Relaxed surfaces of Cd3I2P (P-3m1)

Miller indices refer to the conventional cell with roughly a = 4.3 Å, c = 24.5 Å. A slab's termination, or an adsorbate's site, needn't be the most stable one. Unless it was free, the lattice is the bulk crystal's, which may come from another functional.

A (0001) slab (6 Cd, 4 I and 2 P atoms), relaxed in r2SCAN+rVV10:
12
Lattice="4.3454 0 0 -2.1727 3.7633 0 0 0 35.4607" pbc="T T F"
I 2.173 1.254 7.19
Cd 0 2.509 8.793
P 0 2.509 11.242
Cd 2.173 1.254 11.379
I 2.173 1.254 14.8
Cd 0 0 16.401
Cd 0 0 19.06
I 0 2.509 20.661
Cd 0 2.509 24.082
P 2.173 1.254 24.218
Cd 2.173 1.254 26.667
I 0 2.509 28.271
